Relaxed structures: Fd-3m LaMg2(110) on R-3m RbTbS2(10-14)

2 cells of LaMg2(110) on 3 of RbTbS2(10-14), with [001] along [20-2-1]; the film is strained by +2.1% and −1.6% in the plane and +0.1% along its normal. The learned potential PET-MAD placed the film on the substrate, for up to three pairs of terminations. DFT then relaxed up to 6 Å on each side of the interface, with the rest of the substrate held and the rest of the film rigid, and the same atoms of each slab alone.

The interface (16 La, 32 Mg, 21 Rb, 42 S and 21 Tb atoms), relaxed in r2SCAN+rVV10:
132
Lattice="0 8.9391 0 -12.1858 0 0 0 0 44.8" pbc="T T F"
S -10.153 0.492 6.714
S -6.091 0.492 6.714
S -2.029 0.492 6.714
Rb -12.18 6.745 6.674
Rb -8.118 6.745 6.674
Rb -4.057 6.745 6.674
Tb -8.125 2.213 7.147
Tb -4.063 2.213 7.147
Tb -0.001 2.213 7.147
S -10.154 4.123 7.138
S -6.092 4.123 7.138
S -2.03 4.123 7.138
S -8.124 2.313 9.784
S -4.062 2.313 9.784
S 0 2.313 9.784
Tb -10.156 4.22 9.895
Tb -6.094 4.22 9.895
Tb -2.032 4.22 9.895
Rb -10.153 8.614 9.889
Rb -6.091 8.614 9.889
Rb -2.029 8.614 9.889
S -8.124 6.056 10.11
S -4.062 6.056 10.11
S 0 6.056 10.11
S -10.155 4.152 12.674
S -6.093 4.152 12.674
S -2.031 4.152 12.674
Rb -8.124 1.556 12.897
Rb -4.062 1.556 12.897
Rb 0 1.556 12.897
Tb -8.124 6.026 12.897
Tb -4.062 6.026 12.897
Tb 0 6.026 12.897
S -10.155 7.899 13.119
S -6.093 7.899 13.119
S -2.031 7.899 13.119
S -8.124 5.998 15.669
S -4.062 5.998 15.669
S 0 5.998 15.669
Rb -10.155 3.402 15.892
Rb -6.093 3.402 15.892
Rb -2.031 3.402 15.892
Tb -10.155 7.872 15.892
Tb -6.093 7.872 15.892
Tb -2.031 7.872 15.892
S -8.124 0.806 16.114
S -4.062 0.806 16.114
S 0 0.806 16.114
S -10.155 7.844 18.663
S -6.093 7.844 18.663
S -2.031 7.844 18.663
Tb -8.124 0.778 18.886
Tb -4.062 0.778 18.886
Tb 0 0.778 18.886
Rb -8.124 5.248 18.886
Rb -4.062 5.248 18.886
Rb 0 5.248 18.886
S -10.155 2.652 19.109
S -6.093 2.652 19.109
S -2.031 2.652 19.109
S -12.165 0.727 21.649
S -8.147 0.728 21.648
S -4.064 0.716 21.657
Rb -10.157 7.05 21.841
Tb -10.157 2.632 21.896
Tb -6.107 2.576 21.851
Tb -2.02 2.576 21.852
Rb -6.091 7.08 21.907
Rb -2.036 7.08 21.908
S -4.064 4.454 22.01
S -8.104 4.484 22.121
S -0.024 4.484 22.122
S -6.11 2.507 24.648
Rb -12.089 0.047 24.735
Rb -8.224 0.047 24.73
S -2.021 2.507 24.65
S -10.157 2.617 24.732
Tb -4.066 4.319 24.662
Tb -8.073 4.442 24.859
Tb -0.057 4.442 24.859
Rb -4.066 8.911 24.85
S -10.156 6.294 25.052
S -5.997 6.265 25.23
S -2.136 6.266 25.231
Mg -5.644 2.361 27.331
Mg -2.506 2.364 27.333
Mg -8.66 2.205 27.743
La -4.077 5.781 27.719
La -7.191 7.438 27.68
La -0.962 7.441 27.684
Mg -11.681 2.206 27.752
La -10.166 5.567 27.826
Mg -4.077 8.904 28.928
Mg -10.17 8.83 29.037
Mg -7.12 4.399 29.069
Mg -1.031 4.401 29.073
La -7.049 1.087 30.528
La -1.109 1.085 30.532
La -4.074 3.182 30.468
La -10.168 3.232 30.717
Mg -11.71 6.643 30.735
Mg -8.629 6.643 30.735
Mg -5.595 6.644 30.677
Mg -2.561 6.644 30.68
Mg -10.169 8.885 32.144
Mg -4.078 8.891 32.128
Mg -7.089 4.384 32.158
Mg -1.066 4.384 32.16
Mg -11.691 2.166 33.728
Mg -8.645 2.163 33.728
Mg -5.599 2.166 33.728
Mg -2.552 2.163 33.728
La -10.175 5.519 33.75
La -4.082 5.519 33.75
La -7.121 7.752 33.754
La -1.028 7.752 33.754
Mg -7.123 4.379 35.26
Mg -1.03 4.379 35.26
Mg -10.169 8.883 35.257
Mg -4.076 8.883 35.257
La -7.132 1.069 36.777
La -1.039 1.069 36.777
La -10.163 3.256 36.778
La -4.07 3.256 36.778
Mg -11.696 6.631 36.812
Mg -8.65 6.626 36.818
Mg -5.604 6.631 36.812
Mg -2.557 6.626 36.818
Mg -10.173 0.076 38.247
Mg -4.08 0.076 38.247
Mg -7.12 4.242 38.25
Mg -1.027 4.242 38.25

The strained slab of Fd-3m LaMg2(110) alone (16 La and 32 Mg atoms), relaxed in r2SCAN+rVV10:
48
Lattice="0 8.9391 0 -12.1858 0 0 0 0 24" pbc="T T F"
Mg -11.695 2.181 6.711
Mg -8.649 2.181 6.71
Mg -5.603 2.183 6.716
Mg -2.556 2.183 6.714
La -10.172 5.384 6.809
La -4.079 5.373 6.81
La -7.125 7.928 6.809
La -1.029 7.927 6.809
Mg -7.126 4.48 8.065
Mg -1.031 4.481 8.064
Mg -10.17 8.82 8.061
Mg -4.077 8.824 8.064
La -7.124 1.029 9.614
La -1.03 1.029 9.614
La -10.171 3.332 9.615
La -4.078 3.333 9.618
Mg -11.695 6.652 9.673
Mg -8.647 6.652 9.673
Mg -5.601 6.652 9.673
Mg -2.555 6.652 9.673
Mg -7.127 4.42 11.179
Mg -1.031 4.42 11.179
Mg -10.17 8.885 11.178
Mg -4.077 8.885 11.179
Mg -11.692 2.186 12.718
Mg -8.645 2.182 12.717
Mg -5.599 2.186 12.718
Mg -2.552 2.182 12.717
La -10.175 5.539 12.739
La -4.082 5.539 12.739
La -7.121 7.771 12.744
La -1.028 7.771 12.744
Mg -7.123 4.398 14.249
Mg -1.03 4.398 14.249
Mg -10.17 8.902 14.246
Mg -4.077 8.902 14.246
La -7.133 1.088 15.767
La -1.04 1.088 15.767
La -10.163 3.275 15.768
La -4.07 3.275 15.768
Mg -8.651 6.646 15.807
Mg -2.558 6.646 15.807
Mg -11.697 6.651 15.801
Mg -5.604 6.651 15.801
Mg -10.174 0.096 17.237
Mg -4.081 0.096 17.237
Mg -7.12 4.261 17.24
Mg -1.027 4.261 17.24

The interface (16 La, 32 Mg, 21 Rb, 42 S and 21 Tb atoms), relaxed in r2SCAN+rVV10:
132
Lattice="0 8.9391 0 -12.1858 0 0 0 0 44.8" pbc="T T F"
S -10.153 0.492 6.997
S -6.091 0.492 6.997
S -2.029 0.492 6.997
Rb -12.18 6.745 6.957
Rb -8.118 6.745 6.957
Rb -4.057 6.745 6.957
Tb -8.125 2.213 7.43
Tb -4.063 2.213 7.43
Tb -0.001 2.213 7.43
S -10.154 4.123 7.421
S -6.092 4.123 7.421
S -2.03 4.123 7.421
S -8.124 2.313 10.067
S -4.062 2.313 10.067
S 0 2.313 10.067
Tb -10.156 4.22 10.178
Tb -6.094 4.22 10.178
Tb -2.032 4.22 10.178
Rb -10.153 8.614 10.172
Rb -6.091 8.614 10.172
Rb -2.029 8.614 10.172
S -8.124 6.056 10.393
S -4.062 6.056 10.393
S 0 6.056 10.393
S -10.155 4.152 12.957
S -6.093 4.152 12.957
S -2.031 4.152 12.957
Rb -8.124 1.556 13.18
Rb -4.062 1.556 13.18
Rb 0 1.556 13.18
Tb -8.124 6.026 13.18
Tb -4.062 6.026 13.18
Tb 0 6.026 13.18
S -10.155 7.899 13.402
S -6.093 7.899 13.402
S -2.031 7.899 13.402
S -8.124 5.998 15.952
S -4.062 5.998 15.952
S 0 5.998 15.952
Rb -10.155 3.402 16.174
Rb -6.093 3.402 16.174
Rb -2.031 3.402 16.174
Tb -10.155 7.872 16.174
Tb -6.093 7.872 16.174
Tb -2.031 7.872 16.174
S -8.124 0.806 16.397
S -4.062 0.806 16.397
S 0 0.806 16.397
S -10.155 7.844 18.947
S -6.093 7.844 18.947
S -2.031 7.844 18.947
Tb -8.124 0.778 19.169
Tb -4.062 0.778 19.169
Tb 0 0.778 19.169
Rb -8.124 5.248 19.169
Rb -4.062 5.248 19.169
Rb 0 5.248 19.169
S -10.155 2.652 19.392
S -6.093 2.652 19.392
S -2.031 2.652 19.392
S -12.175 0.734 21.948
S -8.132 0.734 21.948
S -4.06 0.732 21.941
Rb -10.153 7.072 21.985
Tb -6.1 2.603 22.136
Tb -2.02 2.603 22.136
Tb -10.153 2.602 22.188
S -8.11 4.48 22.34
S -0.01 4.481 22.34
Rb -6.084 7.096 22.259
Rb -2.036 7.096 22.259
S -4.06 4.481 22.453
S -6.155 2.52 24.886
S -1.961 2.521 24.887
S -10.151 6.397 24.989
S -10.151 2.676 25.077
Tb -12.169 4.539 25.06
Tb -8.133 4.538 25.06
Rb -4.058 0.091 25.183
Tb -4.058 4.277 25.19
Rb -12.162 8.904 25.17
Rb -8.14 8.905 25.169
S -6.003 6.212 25.691
S -2.112 6.212 25.689
Mg -6.719 2.429 27.38
Mg -1.394 2.43 27.38
Mg -10.148 6.488 27.436
Mg -4.054 6.546 27.462
La -10.149 3.086 28.252
La -6.958 5.588 28.707
La -1.15 5.588 28.708
Mg -11.693 8.888 28.897
Mg -8.601 8.889 28.897
Mg -5.547 0.072 28.971
Mg -2.56 0.071 28.972
La -4.055 3.381 29.395
Mg -7.169 2.261 30.41
Mg -0.938 2.261 30.41
Mg -10.146 6.66 30.363
Mg -4.053 6.784 30.467
Mg -11.655 4.479 31.929
Mg -8.638 4.479 31.93
La -10.146 1.08 31.976
La -4.053 1.243 31.981
La -7.118 7.894 32.007
La -0.987 7.893 32.008
Mg -5.627 4.576 32.082
Mg -2.48 4.575 32.082
Mg -7.099 2.296 33.531
Mg -1.006 2.296 33.531
Mg -10.146 6.766 33.531
Mg -4.053 6.766 33.531
Mg -11.668 0.064 35.01
Mg -8.62 0.058 35.009
Mg -5.575 0.064 35.01
Mg -2.527 0.058 35.009
La -10.149 3.324 35.117
La -4.056 3.324 35.117
La -7.101 5.739 35.123
La -1.008 5.739 35.123
Mg -7.099 2.216 36.642
Mg -1.006 2.216 36.642
Mg -10.146 6.839 36.636
Mg -4.053 6.839 36.636
La -10.143 1.26 37.877
La -4.051 1.26 37.877
La -7.105 7.79 37.87
La -1.012 7.79 37.87
Mg -11.671 4.532 37.96
Mg -8.629 4.529 37.962
Mg -5.578 4.532 37.96
Mg -2.536 4.529 37.962

The strained slab of Fd-3m LaMg2(110) alone (16 La and 32 Mg atoms), relaxed in r2SCAN+rVV10:
48
Lattice="0 8.9391 0 -12.1858 0 0 0 0 24" pbc="T T F"
Mg -7.092 2.479 6.705
Mg -1.001 2.48 6.705
Mg -10.137 6.57 6.705
Mg -4.045 6.569 6.705
Mg -11.662 0.056 8.076
Mg -8.616 0.056 8.075
Mg -5.569 0.056 8.077
Mg -2.523 0.056 8.076
La -10.14 3.392 8.31
La -4.047 3.393 8.311
La -7.091 5.66 8.306
La -0.999 5.66 8.305
Mg -7.093 2.294 9.729
Mg -0.999 2.294 9.728
Mg -10.139 6.76 9.727
Mg -4.046 6.76 9.728
La -10.138 1.087 11.2
La -4.045 1.088 11.201
La -7.093 7.967 11.198
La -1 7.967 11.199
Mg -11.663 4.529 11.302
Mg -8.616 4.528 11.302
Mg -5.57 4.529 11.303
Mg -2.522 4.529 11.302
Mg -7.093 2.293 12.809
Mg -1 2.293 12.809
Mg -10.139 6.763 12.81
Mg -4.046 6.763 12.81
Mg -11.662 0.061 14.288
Mg -8.614 0.055 14.287
Mg -5.569 0.061 14.288
Mg -2.521 0.055 14.287
La -10.142 3.321 14.395
La -4.049 3.321 14.395
La -7.095 5.736 14.402
La -1.002 5.736 14.402
Mg -7.092 2.213 15.92
Mg -0.999 2.213 15.92
Mg -10.14 6.837 15.914
Mg -4.047 6.837 15.914
La -7.099 7.787 17.149
La -1.006 7.787 17.149
La -10.137 1.257 17.155
La -4.044 1.257 17.155
Mg -11.665 4.529 17.238
Mg -8.622 4.526 17.24
Mg -5.572 4.529 17.238
Mg -2.529 4.526 17.24

The interface (16 La, 32 Mg, 21 Rb, 42 S and 21 Tb atoms), relaxed in r2SCAN+rVV10:
132
Lattice="0 8.9391 0 -12.1858 0 0 0 0 46.08" pbc="T T F"
Rb -12.18 6.745 6.921
Rb -8.118 6.745 6.921
Rb -4.057 6.745 6.921
S -10.153 0.492 6.961
S -6.091 0.492 6.961
S -2.029 0.492 6.961
Tb -8.125 2.213 7.394
Tb -4.063 2.213 7.394
Tb -0.001 2.213 7.394
S -10.154 4.123 7.385
S -6.092 4.123 7.385
S -2.03 4.123 7.385
S -8.124 2.313 10.031
S -4.062 2.313 10.031
S 0 2.313 10.031
Tb -10.156 4.22 10.142
Tb -6.094 4.22 10.142
Tb -2.032 4.22 10.142
Rb -10.153 8.614 10.135
Rb -6.091 8.614 10.135
Rb -2.029 8.614 10.135
S -8.124 6.056 10.357
S -4.062 6.056 10.357
S 0 6.056 10.357
S -10.155 4.152 12.921
S -6.093 4.152 12.921
S -2.031 4.152 12.921
Rb -8.124 1.556 13.144
Rb -4.062 1.556 13.144
Rb 0 1.556 13.144
Tb -8.124 6.026 13.144
Tb -4.062 6.026 13.144
Tb 0 6.026 13.144
S -10.155 7.899 13.366
S -6.093 7.899 13.366
S -2.031 7.899 13.366
S -8.124 5.998 15.916
S -4.062 5.998 15.916
S 0 5.998 15.916
Rb -10.155 3.402 16.138
Rb -6.093 3.402 16.138
Rb -2.031 3.402 16.138
Tb -10.155 7.872 16.138
Tb -6.093 7.872 16.138
Tb -2.031 7.872 16.138
S -8.124 0.806 16.361
S -4.062 0.806 16.361
S 0 0.806 16.361
S -10.155 7.844 18.91
S -6.093 7.844 18.91
S -2.031 7.844 18.91
Tb -8.124 0.778 19.133
Tb -4.062 0.778 19.133
Tb 0 0.778 19.133
Rb -8.124 5.248 19.133
Rb -4.062 5.248 19.133
Rb 0 5.248 19.133
S -10.155 2.652 19.355
S -6.093 2.652 19.355
S -2.031 2.652 19.355
S -4.065 0.736 21.916
S -0.002 0.736 21.915
S -8.127 0.751 21.92
Tb -10.141 2.617 22.106
Tb -6.113 2.618 22.107
Tb -2.035 2.587 22.108
Rb -2.034 7.126 22.13
S -4.057 4.512 22.238
S -0.013 4.511 22.235
Rb -10.122 7.12 22.172
Rb -6.132 7.12 22.172
S -8.128 4.503 22.415
S -10.19 2.571 24.843
S -6.072 2.571 24.84
S -2.038 2.628 24.905
Tb -4.042 4.491 24.902
Tb -0.034 4.49 24.898
Tb -8.132 4.475 25.193
Rb -3.963 8.909 25.169
Rb -0.112 8.907 25.159
Rb -8.133 0.019 25.362
S -10.225 6.293 25.426
S -6.04 6.294 25.428
S -2.034 6.054 25.916
Mg -10.874 2.678 27.271
Mg -5.419 2.684 27.273
La -2.05 3.736 28.063
La -10.967 6.046 28.233
La -5.343 6.04 28.244
Mg -3.62 0.476 28.801
Mg -0.506 0.473 28.797
Mg -9.7 0.419 28.898
Mg -6.61 0.422 28.9
La -8.151 3.606 29.221
Mg -2.063 7.109 30.094
Mg -11.272 2.723 30.241
Mg -5.038 2.723 30.245
Mg -8.157 7.098 30.193
Mg -3.566 4.937 31.638
Mg -0.563 4.936 31.635
La -2.062 1.527 31.746
La -8.16 1.642 31.778
Mg -9.72 4.983 31.819
Mg -6.595 4.982 31.821
La -11.233 8.22 31.833
La -5.08 8.221 31.834
Mg -11.205 2.737 33.309
Mg -5.112 2.737 33.309
Mg -8.158 7.207 33.309
Mg -2.065 7.207 33.309
Mg -9.682 0.53 34.816
Mg -6.629 0.522 34.814
Mg -3.589 0.53 34.816
Mg -0.536 0.522 34.814
La -11.209 6.104 34.832
La -5.116 6.104 34.832
La -8.16 3.809 34.916
La -2.067 3.809 34.916
Mg -8.159 7.284 36.322
Mg -2.066 7.284 36.322
Mg -11.203 2.728 36.473
Mg -5.111 2.728 36.473
La -8.154 1.658 37.787
La -2.061 1.658 37.787
Mg -9.677 5.081 37.848
Mg -3.583 5.081 37.848
La -11.21 8.34 37.821
La -5.117 8.34 37.821
Mg -6.65 5.078 37.853
Mg -0.557 5.078 37.853
Mg -8.161 7.44 39.3
Mg -2.068 7.44 39.3

The strained slab of Fd-3m LaMg2(110) alone (16 La and 32 Mg atoms), relaxed in r2SCAN+rVV10:
48
Lattice="0 8.9391 0 -12.1858 0 0 0 0 25.6" pbc="T T F"
Mg -11.216 2.869 6.741
Mg -5.13 2.869 6.741
Mg -9.702 0.535 8.174
Mg -6.642 0.535 8.175
Mg -3.609 0.536 8.174
Mg -0.549 0.536 8.174
La -8.173 3.85 8.195
La -2.08 3.851 8.194
La -11.218 6.098 8.313
La -5.124 6.098 8.313
Mg -8.171 7.207 9.648
Mg -2.078 7.208 9.648
Mg -11.218 2.797 9.744
Mg -5.125 2.797 9.744
La -8.171 1.611 11.21
La -2.078 1.61 11.21
Mg -9.681 4.979 11.25
Mg -6.662 4.979 11.25
Mg -3.588 4.979 11.25
Mg -0.569 4.979 11.25
La -11.217 8.33 11.204
La -5.124 8.329 11.204
Mg -11.217 2.728 12.797
Mg -5.124 2.728 12.797
Mg -8.171 7.197 12.797
Mg -2.078 7.197 12.797
Mg -9.694 0.521 14.304
Mg -6.642 0.513 14.303
Mg -3.601 0.521 14.304
Mg -0.549 0.513 14.303
La -11.221 6.095 14.32
La -5.128 6.095 14.32
La -8.172 3.8 14.404
La -2.079 3.8 14.404
Mg -8.172 7.274 15.811
Mg -2.079 7.274 15.811
Mg -11.216 2.719 15.961
Mg -5.123 2.719 15.961
La -8.167 1.649 17.275
La -2.074 1.649 17.275
Mg -9.689 5.072 17.336
Mg -6.662 5.069 17.341
Mg -3.596 5.072 17.336
Mg -0.57 5.069 17.341
La -11.223 8.331 17.309
La -5.13 8.331 17.309
Mg -8.173 7.431 18.789
Mg -2.08 7.431 18.789
